Relaxed structures from a DFT study of self-trapped holes (a peroxide at charge +2) in amorphous In-Ga oxide (In:Ga = 1:2)

They can include metastable forms and reference structures, such as a clean host or a free molecule. Learned potentials proposed many of the starting structures, and made any amorphous part.

A periodic cell (Ga48In24O108, charge +2), relaxed in r2SCAN:
180
Lattice="13.1128 0 0 0 13.1128 0 0 0 13.1128" pbc="T T T"
Ga 6.114 8.469 0.077
O 7.787 11.677 0.125
Ga 2.003 6.907 0.279
In 11.563 10.645 0.349
O 2.002 11.072 0.282
In 6.952 5.047 0.377
O 10.635 4.074 0.505
O 11.333 7.124 0.515
O 8.004 3.203 0.601
In 12.717 4.046 0.606
O 3.341 5.707 0.613
Ga 0.982 12.621 0.564
In 11.206 1.085 1.024
O 2.915 2.714 0.962
Ga 4.429 1.627 1.143
In 9.318 7.469 1.053
O 4.649 8.74 1.14
O 7.627 8.7 1.1
O 6.105 0.678 1.154
In 3.946 10.833 1.267
O 1.039 7.757 1.546
O 10.101 9.655 1.47
O 12.877 2.143 1.636
Ga 9.289 3.761 1.82
In 8.231 10.647 1.838
Ga 12.48 7.046 1.942
O 10.794 12.351 2.05
O 8.307 5.362 2.096
In 3.803 4.357 2.156
O 3.818 13.034 2.188
O 12.772 5.269 2.257
O 5.552 5.83 2.256
O 12.616 10.304 2.316
O 0.693 12.861 2.423
O 9.99 2.199 2.488
O 5.914 11.132 2.512
Ga 4.762 7.576 2.619
O 4.898 2.679 2.714
O 9.479 12.4 2.713
Ga 5.645 12.951 2.753
O 10.1 7.559 3
O 2.824 10.474 2.967
In 1.37 9.06 3.112
Ga 11.042 9.246 3.103
Ga 0.151 1.516 3.356
O 3.143 7.375 3.42
Ga 6.88 5.373 3.549
O 12.528 8.075 3.545
Ga 12.285 11.76 3.458
O 2.303 4.063 3.583
Ga 0.579 4.642 3.664
In 2.362 12.412 3.739
O 5.903 8.409 3.825
O 8.086 10.121 3.869
O 7.176 3.606 4.015
Ga 6.243 10.181 4.106
In 9.826 0.94 4.151
O 12.722 3.152 4.191
O 11.93 0.408 4.277
O 5.93 0.582 4.374
O 1.736 1.288 4.385
O 10.856 10.618 4.377
Ga 5.748 2.446 4.456
Ga 9.617 6.654 4.514
O 7.798 6.571 4.617
O 9.994 4.844 4.694
O 0.411 11.484 4.898
Ga 2.558 2.815 4.971
O 0.474 5.84 4.968
O 5.414 5.802 5.018
Ga 9.15 11.105 4.975
O 8.495 12.816 5.143
Ga 11.329 3.676 5.28
Ga 3.083 7.43 5.265
O 1.587 8.589 5.276
O 4.303 3.185 5.445
Ga 6.264 7.428 5.45
In 12.682 7.565 5.635
O 6.016 11.133 5.634
O 2.917 11.699 5.561
O 10.076 2.359 5.655
In 8.389 3.567 5.734
O 10.53 7.641 5.78
O 4.565 8.272 6.037
Ga 6.89 0.135 6.188
O 6.796 2.097 6.245
Ga 4.356 4.926 6.252
O 2.791 5.912 6.27
In 12.791 12.842 6.314
O 1.758 3.443 6.524
In 1.509 10.26 6.502
Ga 4.447 11.556 6.484
Ga 0.98 5.152 6.649
O 12.217 4.314 6.708
O 9.165 10.348 6.716
O 7.243 7.928 6.946
Ga 10.6 9.108 6.996
O 12.439 9.149 7.006
O 5.02 0.008 7.226
O 7.635 4.709 7.217
O 10.917 12.816 7.367
O 12.965 1.391 7.524
O 0.119 6.57 7.491
O 3.552 10.368 7.671
O 7.768 12.587 7.735
Ga 4.704 8.804 7.787
O 0.869 11.708 7.843
Ga 7.772 9.47 7.904
Ga 1.256 2.459 8.039
O 4.906 4.707 7.96
In 8.476 6.396 7.985
In 6.308 3.199 8.172
O 9.496 8.209 8.287
Ga 9.491 11.829 8.257
O 6.045 9.889 8.443
Ga 11.768 4.303 8.46
Ga 11.459 0.984 8.628
O 1.617 9.014 8.628
Ga 4.087 0.65 8.694
O 8.105 2.333 8.747
O 10.038 5.052 8.688
O 4.413 7.317 8.742
O 2.623 1.642 8.805
Ga 0.176 7.862 8.771
O 10.933 10.512 8.789
O 0.468 3.96 8.928
O 11.01 2.681 9.076
Ga 2.54 10.658 9.307
Ga 9.344 3.444 9.352
O 8.539 10.398 9.374
In 12.715 11.26 9.432
In 7.447 0.493 9.54
O 5.516 1.555 9.467
Ga 5.373 5.784 9.51
O 7.171 6.591 9.662
Ga 10.187 9.089 9.814
O 9.521 13.105 9.751
O 11.87 8.262 9.931
O 3.713 12.306 9.92
O 12.13 0.043 10.118
O 6.046 4.063 10.215
O 0.991 6.763 10.185
In 2.925 7.663 10.193
O 3.662 9.64 10.382
In 5.431 10.59 10.367
O 1.234 10.927 10.637
In 0.829 4.691 10.843
O 4.135 6.086 10.891
O 6.756 12.087 10.86
O 11.699 5.356 11.083
Ga 5.608 2.572 11.229
O 9.177 3.62 11.169
Ga 10.66 12.899 11.228
O 2.732 3.722 11.348
Ga 7.762 7.266 11.263
O 9.193 8.522 11.298
In 8.319 10.568 11.521
O 6.571 9.258 11.577
O 7.135 1.409 11.655
In 12.4 7.299 11.743
Ga 3.531 12.899 11.702
O 10.364 11.147 11.75
Ga 10.197 4.929 12.005
O 0.324 2.999 12.122
O 4.477 1.346 12.169
Ga 3.957 4.839 12.161
O 2.343 8.255 12.199
Ga 1.395 9.84 12.161
Ga 8.627 2.258 12.296
O 10.037 1.074 12.443
O 12.78 9.308 12.429
O 1.99 0.517 12.46
Ga 2.045 2.397 12.47
O 8.831 6.109 12.472
O 6.374 6.784 12.491
O 4.73 11.746 12.606
O 0.655 5.797 12.738
Ga 6.435 12.846 12.657
O 5.344 3.822 12.842
O 12.353 12.603 13.089

A periodic cell (Ga48In24O108, charge +2), relaxed in HSE06:
180
Lattice="13.1128 0 0 0 13.1128 0 0 0 13.1128" pbc="T T T"
Ga 6.139 8.479 0.088
O 7.773 11.648 0.12
Ga 2.008 6.909 0.275
In 11.577 10.642 0.349
O 2.008 11.08 0.264
In 6.952 5.048 0.383
O 10.636 4.096 0.522
O 11.346 7.147 0.526
O 8.008 3.212 0.574
In 12.707 4.039 0.609
O 3.333 5.697 0.61
Ga 0.986 12.621 0.568
In 11.2 1.066 1.026
O 2.925 2.723 0.959
In 9.336 7.48 1.051
O 7.657 8.707 1.095
O 6.089 0.671 1.151
Ga 4.424 1.628 1.151
O 4.678 8.754 1.15
In 3.945 10.84 1.271
O 1.061 7.765 1.549
O 10.118 9.663 1.467
O 12.842 2.144 1.645
Ga 9.279 3.748 1.807
In 8.258 10.649 1.828
Ga 12.507 7.049 1.934
O 8.284 5.335 2.098
O 10.79 12.358 2.064
In 3.797 4.356 2.153
O 12.816 5.275 2.235
O 3.81 13.052 2.207
O 5.535 5.837 2.271
O 12.617 10.309 2.322
O 0.692 12.87 2.424
O 9.964 2.182 2.472
O 5.883 11.143 2.516
Ga 4.772 7.589 2.631
O 4.898 2.691 2.71
O 9.493 12.406 2.692
Ga 5.634 12.959 2.757
O 2.789 10.497 2.94
O 10.09 7.569 2.996
In 1.377 9.06 3.113
Ga 11.05 9.246 3.097
Ga 0.138 1.52 3.359
O 3.153 7.413 3.43
O 12.531 8.075 3.532
Ga 12.28 11.764 3.459
O 2.303 4.074 3.583
Ga 6.867 5.375 3.553
Ga 0.579 4.647 3.663
In 2.347 12.422 3.74
O 5.902 8.423 3.844
O 8.076 10.163 3.851
O 7.156 3.615 4.038
In 9.822 0.943 4.139
Ga 6.239 10.197 4.096
O 12.712 3.166 4.184
O 11.919 0.415 4.277
O 5.949 0.596 4.368
O 1.731 1.304 4.373
O 10.843 10.62 4.361
Ga 5.737 2.449 4.458
Ga 9.611 6.649 4.499
O 7.794 6.574 4.605
O 9.984 4.845 4.693
O 0.395 11.508 4.903
Ga 2.547 2.826 4.971
O 0.454 5.847 4.961
O 5.423 5.807 5.029
Ga 9.148 11.11 4.976
O 8.511 12.824 5.15
Ga 11.321 3.687 5.275
Ga 3.084 7.445 5.27
O 1.588 8.605 5.272
O 4.292 3.19 5.44
Ga 6.27 7.43 5.457
O 2.908 11.68 5.544
O 10.063 2.369 5.626
In 12.688 7.58 5.628
O 5.999 11.143 5.623
In 8.382 3.565 5.728
O 10.539 7.623 5.757
O 4.569 8.26 6.054
Ga 6.896 0.141 6.191
Ga 4.356 4.93 6.247
O 2.791 5.91 6.248
O 6.793 2.098 6.258
In 12.765 12.839 6.318
O 1.74 3.454 6.523
In 1.486 10.27 6.498
Ga 4.432 11.561 6.473
Ga 0.975 5.165 6.631
O 12.207 4.324 6.706
O 9.167 10.336 6.71
O 7.264 7.911 6.95
Ga 10.585 9.083 6.959
O 12.41 9.181 6.951
O 5.004 0.003 7.224
O 7.689 4.679 7.248
O 10.918 12.801 7.394
O 12.966 1.381 7.528
O 0.143 6.593 7.473
O 3.547 10.373 7.669
O 7.77 12.588 7.736
Ga 4.684 8.802 7.797
O 0.838 11.714 7.819
O 4.944 4.715 7.941
Ga 7.771 9.459 7.898
Ga 1.249 2.464 8.037
In 8.482 6.385 8.006
In 6.314 3.189 8.178
O 9.514 8.192 8.274
Ga 9.488 11.814 8.28
O 6.043 9.865 8.442
Ga 11.758 4.277 8.451
Ga 11.47 0.976 8.634
O 1.603 9.028 8.61
Ga 4.081 0.642 8.697
O 10.049 5.047 8.717
O 2.627 1.646 8.773
O 8.087 2.326 8.793
O 4.407 7.312 8.751
Ga 0.214 7.829 8.797
O 10.94 10.509 8.845
O 0.442 3.943 8.95
O 10.987 2.664 9.049
Ga 2.55 10.637 9.309
Ga 9.337 3.441 9.356
O 8.532 10.387 9.356
In 12.724 11.274 9.421
In 7.435 0.476 9.539
O 5.516 1.54 9.465
Ga 5.381 5.774 9.507
O 7.181 6.575 9.675
Ga 10.214 9.052 9.798
O 9.493 13.076 9.774
O 11.887 8.212 9.93
O 3.702 12.305 9.927
O 12.111 0.034 10.126
O 6.025 4.044 10.203
O 1.037 6.744 10.181
In 2.955 7.648 10.22
O 3.683 9.626 10.366
In 5.449 10.568 10.356
O 1.233 10.907 10.619
In 0.821 4.688 10.852
O 4.171 6.09 10.906
O 6.746 12.072 10.86
O 11.707 5.356 11.118
Ga 5.611 2.558 11.228
O 9.193 3.611 11.174
Ga 10.643 12.891 11.234
Ga 7.773 7.263 11.27
O 9.195 8.524 11.269
O 2.725 3.739 11.351
In 8.329 10.563 11.503
O 6.583 9.259 11.582
O 7.128 1.391 11.663
Ga 3.532 12.905 11.704
In 12.4 7.292 11.758
O 10.345 11.16 11.793
Ga 10.196 4.925 12.014
O 0.343 3.015 12.143
O 4.453 1.368 12.165
Ga 3.963 4.836 12.162
O 2.346 8.261 12.198
Ga 1.392 9.842 12.157
Ga 8.622 2.247 12.285
O 10.041 1.076 12.447
O 12.781 9.307 12.423
O 1.993 0.523 12.467
Ga 2.062 2.402 12.468
O 8.851 6.122 12.48
O 6.404 6.793 12.514
O 4.722 11.764 12.624
O 0.654 5.816 12.733
Ga 6.433 12.825 12.666
O 5.358 3.835 12.833
O 12.359 12.592 13.104

A periodic cell (Ga48In24O108, charge +1, net moment 1 μB), relaxed in r2SCAN:
180
Lattice="13.1128 0 0 0 13.1128 0 0 0 13.1128" pbc="T T T"
O 12.367 12.551 0.012
Ga 6.13 8.53 0.056
O 7.755 11.758 0.115
Ga 2.005 6.938 0.268
In 6.998 5.055 0.377
In 11.613 10.611 0.351
O 1.98 11.029 0.358
O 10.734 4.118 0.505
O 11.331 7.198 0.512
O 8.05 3.219 0.611
In 12.828 3.935 0.59
O 3.377 5.785 0.62
Ga 1.018 12.635 0.614
O 3.005 2.716 0.95
In 9.311 7.497 1.041
O 7.668 8.787 1.045
O 5.918 0.716 1.129
In 11.217 0.973 1.083
O 4.666 8.781 1.124
In 3.96 10.946 1.315
O 1.035 7.81 1.518
O 10.108 9.745 1.495
Ga 4.222 1.466 1.573
O 12.915 2.072 1.627
Ga 9.369 3.796 1.794
In 8.257 10.722 1.839
Ga 12.507 7.029 1.906
In 3.849 4.37 2.109
O 8.345 5.38 2.087
O 3.564 12.957 2.124
O 12.864 5.26 2.191
O 5.577 5.817 2.231
O 12.602 10.3 2.349
O 10.048 2.248 2.456
O 5.869 11.176 2.484
O 10.809 12.573 2.458
O 0.679 12.828 2.476
Ga 4.741 7.578 2.569
Ga 6.323 12.996 2.749
O 8.181 12.797 2.772
O 4.774 2.661 2.91
O 10.06 7.599 2.996
O 2.869 10.426 3.04
In 1.33 9.108 3.096
Ga 11.045 9.256 3.11
Ga 0.203 1.513 3.376
O 3.139 7.33 3.388
Ga 12.268 11.827 3.449
Ga 6.875 5.361 3.549
O 12.509 8.038 3.527
O 2.367 4.124 3.58
Ga 0.632 4.668 3.636
O 5.895 8.391 3.777
In 2.358 12.383 3.767
In 9.921 0.789 3.946
O 8.053 10.073 3.851
O 7.144 3.593 4.005
Ga 6.193 10.174 4.035
O 12.777 3.179 4.139
O 1.834 1.325 4.325
O 5.905 0.569 4.395
O 10.808 10.569 4.418
O 12.084 0.487 4.46
Ga 9.618 6.619 4.475
Ga 5.74 2.44 4.555
O 10.018 4.81 4.629
O 7.799 6.562 4.6
Ga 2.615 2.847 4.944
O 0.361 11.403 4.929
O 0.472 5.837 4.961
O 5.409 5.804 4.997
Ga 9.107 10.974 5.016
O 8.539 12.741 5.075
Ga 11.341 3.597 5.205
Ga 3.076 7.421 5.226
O 1.57 8.566 5.258
Ga 6.264 7.433 5.415
O 10.079 2.26 5.487
O 4.319 3.187 5.567
In 12.667 7.546 5.616
O 5.986 11.105 5.588
O 2.838 11.774 5.636
In 8.44 3.494 5.659
O 10.505 7.569 5.798
O 4.566 8.269 5.991
Ga 6.837 0.117 6.164
O 6.823 2.081 6.246
Ga 4.356 4.964 6.261
O 2.779 5.924 6.274
In 12.82 12.825 6.341
Ga 4.42 11.54 6.44
O 1.741 3.441 6.48
In 1.474 10.229 6.497
Ga 0.959 5.134 6.634
O 12.191 4.244 6.665
O 9.159 10.304 6.756
O 7.249 7.909 6.927
Ga 10.583 9.047 6.989
O 12.413 9.116 7.003
O 7.709 4.678 7.134
O 5.048 13.087 7.191
O 10.96 12.792 7.437
O 0.048 6.52 7.491
O 13.037 1.337 7.597
O 3.543 10.338 7.617
Ga 4.697 8.811 7.743
O 7.824 12.605 7.661
O 4.984 4.774 7.941
In 8.507 6.368 7.93
Ga 7.764 9.428 7.934
O 0.929 11.652 7.931
Ga 1.291 2.481 8.02
In 6.366 3.242 8.139
O 9.489 8.192 8.305
Ga 9.514 11.812 8.289
Ga 11.792 4.321 8.428
O 6.04 9.887 8.42
Ga 4.125 0.68 8.648
O 1.592 8.996 8.602
Ga 11.517 0.984 8.666
O 8.151 2.344 8.738
O 10.059 5.05 8.698
O 4.396 7.321 8.681
O 2.696 1.718 8.77
Ga 0.166 7.83 8.76
O 10.944 10.501 8.847
O 0.498 3.988 8.89
O 11.059 2.686 9.074
Ga 2.494 10.698 9.235
O 5.58 1.585 9.355
Ga 9.393 3.433 9.368
O 8.531 10.397 9.374
In 7.448 0.507 9.487
Ga 5.413 5.842 9.483
In 12.712 11.262 9.5
O 7.219 6.611 9.63
Ga 10.189 9.072 9.833
O 3.704 12.315 9.825
O 9.486 13.079 9.785
O 11.851 8.204 9.922
O 12.107 0.04 10.18
O 6.079 4.104 10.175
O 1.019 6.761 10.159
In 2.934 7.697 10.157
O 3.632 9.678 10.313
In 5.393 10.64 10.325
O 1.263 10.953 10.658
In 0.869 4.696 10.834
O 6.744 12.124 10.814
O 4.286 6.265 10.919
O 11.739 5.328 11.049
Ga 5.551 2.64 11.171
O 9.217 3.569 11.187
O 2.819 3.926 11.308
Ga 7.833 7.204 11.253
O 9.173 8.533 11.306
Ga 10.62 12.886 11.264
In 8.285 10.594 11.52
O 6.516 9.365 11.579
Ga 3.471 12.939 11.601
O 7.037 1.442 11.685
In 12.42 7.282 11.737
O 4.151 1.557 11.763
O 10.335 11.136 11.794
Ga 10.259 4.886 11.997
O 0.541 2.986 12.099
Ga 4.043 4.994 12.15
O 2.359 8.266 12.171
Ga 1.428 9.854 12.168
Ga 8.593 2.225 12.313
Ga 2.349 2.396 12.332
O 8.893 6.077 12.447
O 12.796 9.313 12.367
O 1.977 0.495 12.471
O 10.009 1.045 12.491
O 6.472 6.837 12.516
O 4.693 11.864 12.55
Ga 6.385 12.882 12.628
O 0.66 5.826 12.731
O 5.38 3.909 12.801

A periodic cell (Ga48In24O108, charge +1, net moment 1 μB), relaxed in HSE06:
180
Lattice="13.1128 0 0 0 13.1128 0 0 0 13.1128" pbc="T T T"
O 12.346 12.54 0.046
Ga 6.143 8.525 0.05
O 7.73 11.719 0.099
Ga 2.01 6.942 0.268
In 11.607 10.596 0.347
O 1.978 11.043 0.339
In 6.985 5.054 0.38
O 10.725 4.125 0.526
O 11.333 7.211 0.525
O 8.044 3.229 0.59
In 12.804 3.923 0.606
O 3.366 5.768 0.615
Ga 0.998 12.632 0.614
O 3.022 2.716 0.951
O 7.687 8.756 1.034
O 5.914 0.713 1.117
In 11.186 0.957 1.109
In 9.315 7.463 1.056
O 4.693 8.785 1.13
In 3.949 10.953 1.317
O 1.052 7.81 1.529
O 10.111 9.758 1.501
Ga 4.234 1.478 1.581
O 12.866 2.071 1.647
Ga 9.348 3.782 1.791
In 8.243 10.686 1.808
Ga 12.525 7.032 1.9
In 3.84 4.376 2.115
O 8.331 5.369 2.078
O 12.894 5.264 2.175
O 5.57 5.818 2.235
O 3.632 12.964 2.188
O 12.598 10.313 2.353
O 10.005 2.234 2.465
O 5.851 11.161 2.486
O 10.803 12.598 2.511
O 0.69 12.841 2.479
Ga 4.758 7.588 2.576
O 8.143 12.803 2.681
Ga 6.262 12.979 2.739
O 4.791 2.684 2.901
O 10.051 7.604 2.995
O 2.829 10.447 3.007
In 1.31 9.127 3.087
Ga 11.039 9.26 3.107
Ga 0.196 1.52 3.388
O 3.163 7.339 3.39
O 12.505 8.045 3.513
Ga 12.268 11.831 3.462
O 2.363 4.125 3.579
Ga 0.633 4.676 3.635
Ga 6.865 5.365 3.553
O 5.904 8.395 3.795
O 8.056 10.116 3.828
In 2.356 12.395 3.769
In 9.943 0.814 3.99
O 7.143 3.605 4.018
Ga 6.204 10.176 4.037
O 12.771 3.196 4.141
O 1.833 1.339 4.323
O 5.931 0.579 4.388
O 10.808 10.563 4.418
O 12.095 0.505 4.485
Ga 9.619 6.617 4.469
Ga 5.744 2.443 4.553
O 10.018 4.816 4.633
O 7.803 6.561 4.592
O 0.358 11.429 4.938
Ga 2.606 2.857 4.953
O 0.456 5.849 4.951
O 5.427 5.803 5.001
Ga 9.113 11.004 5.005
O 8.55 12.756 5.036
Ga 11.345 3.623 5.216
Ga 3.081 7.435 5.217
O 1.577 8.587 5.243
Ga 6.273 7.43 5.424
O 10.085 2.293 5.504
O 4.314 3.193 5.553
In 12.683 7.571 5.609
O 5.985 11.102 5.581
O 2.851 11.746 5.612
In 8.44 3.507 5.653
O 10.526 7.558 5.771
O 4.572 8.252 6.004
Ga 6.884 0.128 6.151
O 6.831 2.089 6.245
O 2.787 5.924 6.243
Ga 4.362 4.967 6.25
Ga 4.428 11.546 6.436
In 12.812 12.828 6.354
O 1.731 3.457 6.487
In 1.47 10.241 6.487
Ga 0.964 5.156 6.615
O 12.195 4.27 6.675
O 9.159 10.298 6.738
O 7.269 7.895 6.929
Ga 10.569 9.033 6.941
O 12.388 9.147 6.963
O 7.758 4.657 7.164
O 5.049 13.085 7.187
O 0.096 6.557 7.468
O 10.974 12.779 7.469
O 13.045 1.332 7.613
O 3.543 10.344 7.614
Ga 4.679 8.806 7.748
O 7.832 12.61 7.664
O 5.02 4.782 7.915
Ga 7.763 9.431 7.912
O 0.913 11.656 7.911
Ga 1.288 2.493 8.027
In 8.512 6.361 7.954
In 6.372 3.234 8.14
O 9.509 8.18 8.281
Ga 9.513 11.804 8.308
Ga 11.785 4.289 8.432
O 6.037 9.864 8.414
Ga 4.125 0.669 8.645
O 1.584 9.011 8.588
Ga 11.532 0.976 8.68
O 2.706 1.718 8.727
O 10.07 5.041 8.726
O 4.391 7.319 8.693
O 8.131 2.339 8.779
Ga 0.199 7.811 8.782
O 0.473 3.969 8.926
O 10.945 10.507 8.902
O 11.037 2.667 9.056
Ga 2.496 10.681 9.234
O 5.58 1.573 9.349
O 8.522 10.39 9.348
Ga 9.384 3.427 9.373
In 7.435 0.489 9.479
Ga 5.414 5.83 9.478
In 12.717 11.278 9.482
O 7.226 6.588 9.639
Ga 10.212 9.037 9.808
O 3.687 12.313 9.829
O 9.459 13.056 9.809
O 11.869 8.169 9.925
O 12.089 0.03 10.197
O 6.053 4.087 10.158
O 1.055 6.751 10.158
In 2.956 7.688 10.181
O 3.644 9.668 10.301
In 5.402 10.618 10.308
O 1.252 10.932 10.641
O 6.723 12.112 10.804
In 0.859 4.701 10.854
O 4.297 6.252 10.921
O 11.742 5.329 11.087
Ga 5.548 2.623 11.159
O 9.232 3.553 11.193
O 2.799 3.932 11.317
Ga 7.846 7.194 11.254
O 9.169 8.53 11.265
Ga 10.6 12.879 11.276
In 8.287 10.587 11.488
O 6.519 9.368 11.579
Ga 3.463 12.942 11.601
O 7.027 1.427 11.688
O 4.128 1.566 11.736
In 12.413 7.277 11.753
O 10.309 11.146 11.832
Ga 10.255 4.874 12.009
O 0.546 3.005 12.132
Ga 4.039 4.982 12.147
O 2.364 8.275 12.176
Ga 1.422 9.856 12.165
Ga 8.581 2.215 12.307
Ga 2.349 2.4 12.342
O 12.797 9.306 12.377
O 1.978 0.5 12.492
O 9.999 1.04 12.509
O 8.905 6.081 12.45
O 6.489 6.832 12.516
O 4.675 11.879 12.566
Ga 6.376 12.862 12.624
O 0.657 5.852 12.729
O 5.388 3.912 12.782
